Relaxed structures: Fm-3m SrS(100) on Pm-3m BaSnO3(110)

4 cells of SrS(100) on 3 of BaSnO3(110), with [001] along [1-10]; the film is strained by +2.7% and −3.2% in the plane and +0.4% along its normal. The learned potential PET-MAD placed the film on the substrate, for up to three pairs of terminations. DFT then relaxed up to 6 Å on each side of the interface, with the rest of the substrate held and the rest of the film rigid, and the same atoms of each slab alone.

The interface (21 Ba, 63 O, 24 S, 21 Sn and 24 Sr atoms), relaxed in r2SCAN+rVV10:
153
Lattice="0 5.8312 0 -12.3698 0 0 0 0 50.4" pbc="T T F"
O -10.307 4.471 6.697
O -6.184 4.471 6.697
O -2.061 4.471 6.697
Ba -8.245 5.684 7.706
Ba -4.122 5.684 7.706
Ba 0.001 5.684 7.706
O -8.245 2.621 7.849
O -4.122 2.621 7.849
O 0.001 2.621 7.849
Sn -10.307 2.974 7.947
Sn -6.183 2.974 7.947
Sn -2.06 2.974 7.947
O -10.308 1.304 9.145
O -6.185 1.304 9.145
O -2.061 1.304 9.145
O -10.312 4.23 9.518
O -6.188 4.23 9.518
O -2.065 4.23 9.518
O -8.247 0.017 10.777
O -4.124 0.017 10.777
O -0.001 0.017 10.777
Ba -8.249 2.889 10.827
Ba -4.126 2.889 10.827
Ba -0.003 2.889 10.827
Sn -10.309 5.826 10.781
Sn -6.185 5.826 10.781
Sn -2.062 5.826 10.781
O -10.308 1.458 12.25
O -6.185 1.458 12.25
O -2.062 1.458 12.25
O -10.308 4.373 12.25
O -6.185 4.373 12.25
O -2.062 4.373 12.25
Ba -8.246 0 13.707
Ba -4.123 0 13.707
Ba 0 0 13.707
Sn -10.308 2.916 13.707
O -8.246 2.916 13.707
Sn -6.185 2.916 13.707
O -4.123 2.916 13.707
Sn -2.062 2.916 13.707
O 0 2.916 13.707
O -10.308 1.458 15.165
O -6.185 1.458 15.165
O -2.062 1.458 15.165
O -10.308 4.373 15.165
O -6.185 4.373 15.165
O -2.062 4.373 15.165
Sn -10.308 0 16.623
O -8.246 0 16.623
Sn -6.185 0 16.623
O -4.123 0 16.623
Sn -2.062 0 16.623
O 0 0 16.623
Ba -8.246 2.916 16.623
Ba -4.123 2.916 16.623
Ba 0 2.916 16.623
O -10.308 1.458 18.081
O -6.185 1.458 18.081
O -2.062 1.458 18.081
O -10.308 4.373 18.081
O -6.185 4.373 18.081
O -2.062 4.373 18.081
Ba -8.246 0 19.539
Ba -4.123 0 19.539
Ba 0 0 19.539
Sn -10.308 2.916 19.539
O -8.246 2.916 19.539
Sn -6.185 2.916 19.539
O -4.123 2.916 19.539
Sn -2.062 2.916 19.539
O 0 2.916 19.539
O -10.308 1.458 20.997
O -6.185 1.458 20.997
O -2.062 1.458 20.997
O -10.308 4.373 20.997
O -6.185 4.373 20.997
O -2.062 4.373 20.997
Ba 0 2.912 22.334
Sn -10.275 0.005 22.43
O -8.225 0.001 22.436
O -4.145 0.001 22.434
Sn -2.095 0.006 22.43
O 0 0.031 22.472
Ba -8.176 2.887 22.474
Ba -4.192 2.887 22.473
Sn -6.184 5.803 22.536
O -6.183 4.175 23.809
O -10.291 4.337 23.791
O -2.081 4.335 23.79
O -10.192 1.34 24.007
O -2.179 1.34 24.008
O -6.183 1.365 24.156
O 0 2.572 24.975
Sn -10.38 2.956 25.228
Sn -1.99 2.957 25.23
Ba 0 5.754 25.228
O -8.359 2.762 25.615
O -4.008 2.759 25.626
Sn -6.185 2.961 25.573
Ba -8.314 5.748 25.587
Ba -4.055 5.747 25.588
O -6.186 4.754 26.445
O -10.638 4.214 26.688
O -1.731 4.223 26.684
S -6.191 2.138 28.009
Sr -9.352 2.646 28.519
Sr -3.034 2.643 28.517
S -0.009 2 28.605
Sr -0.009 4.939 28.581
Sr -6.19 5.167 28.792
S -9.09 5.563 28.812
S -3.292 5.559 28.812
Sr -0.008 2.275 31.604
S -9.242 2.446 31.621
S -3.144 2.445 31.621
S -0.008 5.187 31.645
Sr -6.193 2.35 31.729
S -6.193 5.266 31.738
Sr -9.3 5.351 31.671
Sr -3.085 5.35 31.671
Sr -9.285 2.376 34.674
S -6.193 2.376 34.674
Sr -3.1 2.376 34.674
S -0.008 2.376 34.674
S -9.285 5.292 34.674
Sr -6.193 5.292 34.674
S -3.1 5.292 34.674
Sr -0.008 5.292 34.674
S -9.285 2.376 37.697
Sr -6.193 2.376 37.697
S -3.1 2.376 37.697
Sr -0.008 2.376 37.697
Sr -9.285 5.292 37.697
S -6.193 5.292 37.697
Sr -3.1 5.292 37.697
S -0.008 5.292 37.697
Sr -9.278 2.378 40.721
S -6.191 2.381 40.704
Sr -3.093 2.378 40.721
S -0.006 2.381 40.704
S -9.284 5.297 40.704
Sr -6.186 5.294 40.721
S -3.099 5.297 40.704
Sr -0.001 5.294 40.721
S -9.281 2.379 43.712
Sr -6.19 2.378 43.665
S -3.096 2.379 43.712
Sr -0.005 2.378 43.665
Sr -9.282 5.293 43.665
S -6.189 5.295 43.712
Sr -3.097 5.293 43.665
S -0.004 5.295 43.712

The strained slab of Fm-3m SrS(100) alone (24 S and 24 Sr atoms), relaxed in r2SCAN+rVV10:
48
Lattice="0 5.8312 0 -12.3698 0 0 0 0 28.8" pbc="T T F"
Sr -9.284 2.359 6.918
S -6.192 2.357 6.871
Sr -3.1 2.359 6.918
S -0.008 2.357 6.872
S -9.285 5.276 6.875
Sr -6.192 5.272 6.923
S -3.099 5.276 6.875
Sr -0.009 5.271 6.921
S -9.287 2.358 9.882
Sr -6.194 2.358 9.866
S -3.103 2.358 9.882
Sr -0.009 2.358 9.866
Sr -9.287 5.274 9.866
S -6.194 5.275 9.884
Sr -3.102 5.274 9.867
S -0.01 5.275 9.882
Sr -9.289 2.357 12.892
S -6.196 2.357 12.892
Sr -3.104 2.357 12.892
S -0.011 2.357 12.892
S -9.289 5.273 12.892
Sr -6.196 5.273 12.892
S -3.104 5.273 12.892
Sr -0.011 5.273 12.892
S -9.289 2.357 15.915
Sr -6.196 2.357 15.915
S -3.104 2.357 15.915
Sr -0.011 2.357 15.915
Sr -9.289 5.273 15.915
S -6.196 5.273 15.915
Sr -3.104 5.273 15.915
S -0.011 5.273 15.915
Sr -9.281 2.359 18.939
S -6.195 2.362 18.922
Sr -3.096 2.359 18.939
S -0.01 2.362 18.922
S -9.287 5.278 18.922
Sr -6.189 5.275 18.939
S -3.102 5.278 18.922
Sr -0.004 5.275 18.939
S -9.285 2.36 21.93
Sr -6.193 2.359 21.883
S -3.1 2.36 21.93
Sr -0.008 2.359 21.883
Sr -9.285 5.274 21.883
S -6.192 5.276 21.93
Sr -3.101 5.274 21.883
S -0.007 5.276 21.93
